Relaxed structures from a DFT study of CH2C(O)CHCCHC adsorbed on Ir(111)

They can include metastable forms and reference structures, such as a clean host or a free molecule. Learned potentials proposed many of the starting structures, and made any amorphous part.

A slab (C6H4Ir96O), relaxed in rev-vdW-DF2 with the first 64 atoms held:
107
Lattice="10.9144 0 0 -5.4572 9.4522 0 0 0 27.5" pbc="T T F"
Ir 1.364 0.788 6
Ir 4.093 0.788 6
Ir 6.822 0.788 6
Ir 9.55 0.788 6
Ir 0 3.151 6
Ir 2.729 3.151 6
Ir 5.457 3.151 6
Ir 8.186 3.151 6
Ir -1.364 5.514 6
Ir 1.364 5.514 6
Ir 4.093 5.514 6
Ir 6.822 5.514 6
Ir -2.729 7.877 6
Ir 0 7.877 6
Ir 2.729 7.877 6
Ir 5.457 7.877 6
Ir 0 0 8.228
Ir 2.729 0 8.228
Ir 5.457 0 8.228
Ir 8.186 0 8.228
Ir -1.364 2.363 8.228
Ir 1.364 2.363 8.228
Ir 4.093 2.363 8.228
Ir 6.822 2.363 8.228
Ir -2.729 4.726 8.228
Ir 0 4.726 8.228
Ir 2.729 4.726 8.228
Ir 5.457 4.726 8.228
Ir -4.093 7.089 8.228
Ir -1.364 7.089 8.228
Ir 1.364 7.089 8.228
Ir 4.093 7.089 8.228
Ir 0 1.575 10.456
Ir 2.729 1.575 10.456
Ir 5.457 1.575 10.456
Ir 8.186 1.575 10.456
Ir -1.364 3.938 10.456
Ir 1.364 3.938 10.456
Ir 4.093 3.938 10.456
Ir 6.822 3.938 10.456
Ir -2.729 6.301 10.456
Ir 0 6.301 10.456
Ir 2.729 6.301 10.456
Ir 5.457 6.301 10.456
Ir -4.093 8.665 10.456
Ir -1.364 8.665 10.456
Ir 1.364 8.665 10.456
Ir 4.093 8.665 10.456
Ir 1.364 0.788 12.684
Ir 4.093 0.788 12.684
Ir 6.822 0.788 12.684
Ir 9.55 0.788 12.684
Ir 0 3.151 12.684
Ir 2.729 3.151 12.684
Ir 5.457 3.151 12.684
Ir 8.186 3.151 12.684
Ir -1.364 5.514 12.684
Ir 1.364 5.514 12.684
Ir 4.093 5.514 12.684
Ir 6.822 5.514 12.684
Ir -2.729 7.877 12.684
Ir 0 7.877 12.684
Ir 2.729 7.877 12.684
Ir 5.457 7.877 12.684
Ir 2.735 -0.001 14.889
Ir 5.454 0.007 14.899
Ir 8.178 0.002 14.892
Ir -1.36 2.37 14.907
Ir 1.383 2.373 14.898
Ir 4.107 2.381 14.905
Ir 6.832 2.388 14.919
Ir 0.013 4.723 14.895
Ir 2.737 4.724 14.925
Ir 5.458 4.714 14.941
Ir 8.181 4.726 14.882
Ir -1.358 7.066 14.914
Ir 1.361 7.068 14.926
Ir 4.077 7.063 14.922
Ir 6.811 7.071 14.874
Ir 5.458 9.448 14.882
Ir 0.025 1.523 17.061
Ir 2.747 1.538 17.059
Ir 8.2 1.527 17.076
Ir 5.482 1.582 17.089
Ir -1.308 3.844 17.109
Ir 1.403 3.878 17.114
Ir 5.45 6.336 17.067
Ir -2.742 6.396 17.127
Ir 2.737 6.362 17.109
Ir -4.087 8.661 17.078
Ir -1.357 8.678 17.082
Ir 1.346 8.681 17.07
Ir 4.111 8.68 17.066
Ir 4.128 3.91 17.226
Ir 6.833 3.936 17.247
Ir -0.023 6.335 17.189
C -2.648 4.86 18.376
C -0.201 5.059 18.801
C 1.018 4.325 19.208
C -1.495 4.51 19.187
C 2.368 4.897 19.23
O 2.546 6.192 19.161
C 3.576 4.05 19.322
H 3.393 3.042 19.711
H 0.886 3.41 19.8
H 4.397 4.563 19.838
H -1.567 3.763 19.987

A slab (C6H4Ir96O), relaxed in rev-vdW-DF2 with the first 64 atoms held:
107
Lattice="10.9144 0 0 -5.4572 9.4522 0 0 0 27.5" pbc="T T F"
Ir 1.364 0.788 6
Ir 4.093 0.788 6
Ir 6.822 0.788 6
Ir 9.55 0.788 6
Ir 0 3.151 6
Ir 2.729 3.151 6
Ir 5.457 3.151 6
Ir 8.186 3.151 6
Ir -1.364 5.514 6
Ir 1.364 5.514 6
Ir 4.093 5.514 6
Ir 6.822 5.514 6
Ir -2.729 7.877 6
Ir 0 7.877 6
Ir 2.729 7.877 6
Ir 5.457 7.877 6
Ir 0 0 8.228
Ir 2.729 0 8.228
Ir 5.457 0 8.228
Ir 8.186 0 8.228
Ir -1.364 2.363 8.228
Ir 1.364 2.363 8.228
Ir 4.093 2.363 8.228
Ir 6.822 2.363 8.228
Ir -2.729 4.726 8.228
Ir 0 4.726 8.228
Ir 2.729 4.726 8.228
Ir 5.457 4.726 8.228
Ir -4.093 7.089 8.228
Ir -1.364 7.089 8.228
Ir 1.364 7.089 8.228
Ir 4.093 7.089 8.228
Ir 0 1.575 10.456
Ir 2.729 1.575 10.456
Ir 5.457 1.575 10.456
Ir 8.186 1.575 10.456
Ir -1.364 3.938 10.456
Ir 1.364 3.938 10.456
Ir 4.093 3.938 10.456
Ir 6.822 3.938 10.456
Ir -2.729 6.301 10.456
Ir 0 6.301 10.456
Ir 2.729 6.301 10.456
Ir 5.457 6.301 10.456
Ir -4.093 8.665 10.456
Ir -1.364 8.665 10.456
Ir 1.364 8.665 10.456
Ir 4.093 8.665 10.456
Ir 1.364 0.788 12.684
Ir 4.093 0.788 12.684
Ir 6.822 0.788 12.684
Ir 9.55 0.788 12.684
Ir 0 3.151 12.684
Ir 2.729 3.151 12.684
Ir 5.457 3.151 12.684
Ir 8.186 3.151 12.684
Ir -1.364 5.514 12.684
Ir 1.364 5.514 12.684
Ir 4.093 5.514 12.684
Ir 6.822 5.514 12.684
Ir -2.729 7.877 12.684
Ir 0 7.877 12.684
Ir 2.729 7.877 12.684
Ir 5.457 7.877 12.684
Ir 0.01 0.019 14.905
Ir 5.464 0.009 14.892
Ir 8.196 0.021 14.911
Ir -1.357 2.361 14.915
Ir 1.373 2.354 14.889
Ir 4.099 2.369 14.902
Ir 6.838 2.379 14.947
Ir -0.014 4.719 14.901
Ir 2.731 4.716 14.911
Ir 5.459 4.703 14.936
Ir 8.177 4.719 14.924
Ir -1.37 7.087 14.886
Ir 1.371 7.086 14.885
Ir 4.101 7.083 14.898
Ir 6.815 7.088 14.894
Ir -2.728 9.449 14.877
Ir 2.799 1.523 17.149
Ir 5.488 1.532 17.083
Ir 8.203 1.526 17.107
Ir -1.361 4.006 17.1
Ir 1.34 4.04 17.119
Ir 5.453 6.299 17.081
Ir -2.731 6.355 17.066
Ir 0 6.36 17.059
Ir 2.744 6.356 17.076
Ir 1.371 8.649 17.064
Ir -4.081 8.678 17.073
Ir -1.362 8.672 17.075
Ir 4.138 8.654 17.067
Ir 0.05 1.559 17.186
Ir 6.812 3.964 17.215
Ir 4.108 3.925 17.274
C 2.664 3.025 18.429
C 0.189 2.845 18.793
O 8.36 1.69 19.162
C 8.53 2.986 19.229
C 1.486 3.404 19.187
C -1.036 3.569 19.201
C 7.323 3.829 19.325
H 7.501 4.838 19.716
H 6.499 3.312 19.829
H -0.908 4.481 19.798
H 1.543 4.155 19.984

A slab (C6H4Ir96O), relaxed in rev-vdW-DF2 with the first 64 atoms held:
107
Lattice="10.9144 0 0 -5.4572 9.4522 0 0 0 27.5" pbc="T T F"
Ir 1.364 0.788 6
Ir 4.093 0.788 6
Ir 6.822 0.788 6
Ir 9.55 0.788 6
Ir 0 3.151 6
Ir 2.729 3.151 6
Ir 5.457 3.151 6
Ir 8.186 3.151 6
Ir -1.364 5.514 6
Ir 1.364 5.514 6
Ir 4.093 5.514 6
Ir 6.822 5.514 6
Ir -2.729 7.877 6
Ir 0 7.877 6
Ir 2.729 7.877 6
Ir 5.457 7.877 6
Ir 0 0 8.228
Ir 2.729 0 8.228
Ir 5.457 0 8.228
Ir 8.186 0 8.228
Ir -1.364 2.363 8.228
Ir 1.364 2.363 8.228
Ir 4.093 2.363 8.228
Ir 6.822 2.363 8.228
Ir -2.729 4.726 8.228
Ir 0 4.726 8.228
Ir 2.729 4.726 8.228
Ir 5.457 4.726 8.228
Ir -4.093 7.089 8.228
Ir -1.364 7.089 8.228
Ir 1.364 7.089 8.228
Ir 4.093 7.089 8.228
Ir 0 1.575 10.456
Ir 2.729 1.575 10.456
Ir 5.457 1.575 10.456
Ir 8.186 1.575 10.456
Ir -1.364 3.938 10.456
Ir 1.364 3.938 10.456
Ir 4.093 3.938 10.456
Ir 6.822 3.938 10.456
Ir -2.729 6.301 10.456
Ir 0 6.301 10.456
Ir 2.729 6.301 10.456
Ir 5.457 6.301 10.456
Ir -4.093 8.665 10.456
Ir -1.364 8.665 10.456
Ir 1.364 8.665 10.456
Ir 4.093 8.665 10.456
Ir 1.364 0.788 12.684
Ir 4.093 0.788 12.684
Ir 6.822 0.788 12.684
Ir 9.55 0.788 12.684
Ir 0 3.151 12.684
Ir 2.729 3.151 12.684
Ir 5.457 3.151 12.684
Ir 8.186 3.151 12.684
Ir -1.364 5.514 12.684
Ir 1.364 5.514 12.684
Ir 4.093 5.514 12.684
Ir 6.822 5.514 12.684
Ir -2.729 7.877 12.684
Ir 0 7.877 12.684
Ir 2.729 7.877 12.684
Ir 5.457 7.877 12.684
Ir -1.364 2.362 14.884
Ir 1.367 2.355 14.885
Ir 4.104 2.361 14.892
Ir 6.827 2.369 14.9
Ir 0.001 4.73 14.895
Ir 2.743 4.729 14.902
Ir -2.725 4.754 14.931
Ir 5.464 4.751 14.913
Ir -1.358 7.096 14.92
Ir 1.365 7.092 14.881
Ir 4.102 7.09 14.88
Ir -5.441 9.43 14.884
Ir -2.705 9.428 14.918
Ir 0.011 9.438 14.914
Ir 2.727 9.431 14.916
Ir -4.081 7.074 14.96
Ir 0.008 1.569 17.075
Ir 2.724 1.595 17.071
Ir 5.487 1.593 17.073
Ir 8.194 1.598 17.079
Ir -1.35 3.902 17.065
Ir 1.37 3.886 17.058
Ir 4.107 3.895 17.075
Ir 6.814 3.948 17.093
Ir 0.001 6.246 17.062
Ir 2.693 6.211 17.099
Ir -4.075 8.7 17.073
Ir 4.104 8.759 17.138
Ir -2.733 6.284 17.205
Ir -1.361 8.725 17.163
Ir 1.382 8.709 17.186
Ir 5.452 6.299 17.267
C 3.995 7.221 18.387
C 1.524 7.428 18.787
C 0.274 6.714 19.144
O -2.132 6.529 19.227
C 2.818 6.868 19.178
C -1.082 7.336 19.208
C -1.293 8.755 19.326
H -2.274 9.036 19.718
H -0.459 9.36 19.689
H 0.358 5.81 19.762
H 2.878 6.116 19.974

A slab (C6H4Ir96O), relaxed in rev-vdW-DF2 with the first 64 atoms held:
107
Lattice="10.9144 0 0 -5.4572 9.4522 0 0 0 27.5" pbc="T T F"
Ir 1.364 0.788 6
Ir 4.093 0.788 6
Ir 6.822 0.788 6
Ir 9.55 0.788 6
Ir 0 3.151 6
Ir 2.729 3.151 6
Ir 5.457 3.151 6
Ir 8.186 3.151 6
Ir -1.364 5.514 6
Ir 1.364 5.514 6
Ir 4.093 5.514 6
Ir 6.822 5.514 6
Ir -2.729 7.877 6
Ir 0 7.877 6
Ir 2.729 7.877 6
Ir 5.457 7.877 6
Ir 0 0 8.228
Ir 2.729 0 8.228
Ir 5.457 0 8.228
Ir 8.186 0 8.228
Ir -1.364 2.363 8.228
Ir 1.364 2.363 8.228
Ir 4.093 2.363 8.228
Ir 6.822 2.363 8.228
Ir -2.729 4.726 8.228
Ir 0 4.726 8.228
Ir 2.729 4.726 8.228
Ir 5.457 4.726 8.228
Ir -4.093 7.089 8.228
Ir -1.364 7.089 8.228
Ir 1.364 7.089 8.228
Ir 4.093 7.089 8.228
Ir 0 1.575 10.456
Ir 2.729 1.575 10.456
Ir 5.457 1.575 10.456
Ir 8.186 1.575 10.456
Ir -1.364 3.938 10.456
Ir 1.364 3.938 10.456
Ir 4.093 3.938 10.456
Ir 6.822 3.938 10.456
Ir -2.729 6.301 10.456
Ir 0 6.301 10.456
Ir 2.729 6.301 10.456
Ir 5.457 6.301 10.456
Ir -4.093 8.665 10.456
Ir -1.364 8.665 10.456
Ir 1.364 8.665 10.456
Ir 4.093 8.665 10.456
Ir 1.364 0.788 12.684
Ir 4.093 0.788 12.684
Ir 6.822 0.788 12.684
Ir 9.55 0.788 12.684
Ir 0 3.151 12.684
Ir 2.729 3.151 12.684
Ir 5.457 3.151 12.684
Ir 8.186 3.151 12.684
Ir -1.364 5.514 12.684
Ir 1.364 5.514 12.684
Ir 4.093 5.514 12.684
Ir 6.822 5.514 12.684
Ir -2.729 7.877 12.684
Ir 0 7.877 12.684
Ir 2.729 7.877 12.684
Ir 5.457 7.877 12.684
Ir 0.006 0.014 14.913
Ir 2.739 0.01 14.91
Ir 5.461 0.018 14.907
Ir 8.194 0.007 14.891
Ir -1.352 2.37 14.934
Ir 1.358 2.363 14.9
Ir 4.097 2.365 14.876
Ir 6.819 2.362 14.907
Ir -2.705 4.709 14.915
Ir 0.009 4.705 14.922
Ir 2.725 4.706 14.916
Ir 5.475 4.714 14.886
Ir -4.086 7.087 14.891
Ir -1.351 7.084 14.894
Ir 1.37 7.086 14.901
Ir 4.1 7.091 14.89
Ir 2.714 1.487 17.114
Ir 8.16 1.555 17.087
Ir 4.125 4.047 17.12
Ir 6.861 3.957 17.072
Ir -2.721 6.31 17.073
Ir 0.03 6.305 17.073
Ir 2.742 6.325 17.082
Ir 5.475 6.304 17.076
Ir -4.082 8.62 17.066
Ir -1.345 8.615 17.073
Ir 1.371 8.672 17.09
Ir 4.095 8.653 17.075
Ir -0.034 1.534 17.16
Ir 5.498 1.56 17.228
Ir -1.357 3.957 17.182
Ir 1.4 3.964 17.19
C 4.102 2.502 18.356
C 1.669 2.691 18.789
C 0.461 1.964 19.221
C 2.967 2.164 19.186
C -1.159 3.999 19.298
H -0.366 4.719 19.557
C -0.797 2.615 19.746
H 0.657 1.046 19.793
H -2.106 4.296 19.764
H 3.043 1.429 19.996
O 9.396 1.979 20.505

A slab (C6H4Ir96O), relaxed in rev-vdW-DF2 with the first 64 atoms held:
107
Lattice="10.9144 0 0 -5.4572 9.4522 0 0 0 27.5" pbc="T T F"
Ir 1.364 0.788 6
Ir 4.093 0.788 6
Ir 6.822 0.788 6
Ir 9.55 0.788 6
Ir 0 3.151 6
Ir 2.729 3.151 6
Ir 5.457 3.151 6
Ir 8.186 3.151 6
Ir -1.364 5.514 6
Ir 1.364 5.514 6
Ir 4.093 5.514 6
Ir 6.822 5.514 6
Ir -2.729 7.877 6
Ir 0 7.877 6
Ir 2.729 7.877 6
Ir 5.457 7.877 6
Ir 0 0 8.228
Ir 2.729 0 8.228
Ir 5.457 0 8.228
Ir 8.186 0 8.228
Ir -1.364 2.363 8.228
Ir 1.364 2.363 8.228
Ir 4.093 2.363 8.228
Ir 6.822 2.363 8.228
Ir -2.729 4.726 8.228
Ir 0 4.726 8.228
Ir 2.729 4.726 8.228
Ir 5.457 4.726 8.228
Ir -4.093 7.089 8.228
Ir -1.364 7.089 8.228
Ir 1.364 7.089 8.228
Ir 4.093 7.089 8.228
Ir 0 1.575 10.456
Ir 2.729 1.575 10.456
Ir 5.457 1.575 10.456
Ir 8.186 1.575 10.456
Ir -1.364 3.938 10.456
Ir 1.364 3.938 10.456
Ir 4.093 3.938 10.456
Ir 6.822 3.938 10.456
Ir -2.729 6.301 10.456
Ir 0 6.301 10.456
Ir 2.729 6.301 10.456
Ir 5.457 6.301 10.456
Ir -4.093 8.665 10.456
Ir -1.364 8.665 10.456
Ir 1.364 8.665 10.456
Ir 4.093 8.665 10.456
Ir 1.364 0.788 12.684
Ir 4.093 0.788 12.684
Ir 6.822 0.788 12.684
Ir 9.55 0.788 12.684
Ir 0 3.151 12.684
Ir 2.729 3.151 12.684
Ir 5.457 3.151 12.684
Ir 8.186 3.151 12.684
Ir -1.364 5.514 12.684
Ir 1.364 5.514 12.684
Ir 4.093 5.514 12.684
Ir 6.822 5.514 12.684
Ir -2.729 7.877 12.684
Ir 0 7.877 12.684
Ir 2.729 7.877 12.684
Ir 5.457 7.877 12.684
Ir -1.358 2.365 14.891
Ir 1.371 2.361 14.891
Ir 4.106 2.358 14.894
Ir 6.827 2.36 14.901
Ir -2.72 4.733 14.891
Ir 0.006 4.74 14.913
Ir 2.739 4.736 14.91
Ir 5.461 4.744 14.907
Ir -1.352 7.096 14.934
Ir 1.358 7.089 14.9
Ir 4.097 7.091 14.876
Ir 6.819 7.088 14.907
Ir -5.44 9.44 14.886
Ir -2.705 9.435 14.915
Ir 0.009 9.431 14.922
Ir 2.725 9.432 14.916
Ir 0.018 1.578 17.076
Ir 2.737 1.584 17.073
Ir 5.488 1.578 17.073
Ir 8.199 1.599 17.082
Ir -1.362 3.927 17.075
Ir 1.376 3.894 17.066
Ir 4.112 3.889 17.073
Ir 6.828 3.946 17.09
Ir 2.714 6.213 17.114
Ir -2.754 6.281 17.087
Ir -4.053 8.683 17.071
Ir 4.125 8.774 17.12
Ir -0.034 6.259 17.16
Ir 5.499 6.287 17.228
Ir -1.357 8.683 17.184
Ir 1.4 8.69 17.189
C 4.101 7.228 18.355
C 1.67 7.417 18.788
C 0.461 6.691 19.22
C 2.967 6.891 19.187
C -1.161 8.723 19.299
H -0.369 9.443 19.559
H 0.658 5.773 19.794
C -0.794 7.342 19.75
H -2.109 9.018 19.766
H 3.044 6.159 19.998
O -1.511 6.708 20.515
